Relaxed structures from a DFT study of the gas-phase abstraction ZrF4 + H → ZrF3 + HF

They can include metastable forms and fragments. Learned potentials proposed many of the starting structures.

The reactants' complex (4 F, 1 H and 1 Zr atoms, doublet), relaxed in ωB97X-D3(BJ):
6
pbc="F F F"
Zr 0.825 0.27 -0.188
F 2.161 0.651 1.108
F 0.57 1.79 -1.298
F -0.805 -0.153 0.691
F 1.376 -1.205 -1.25
H -4.126 -1.353 0.937
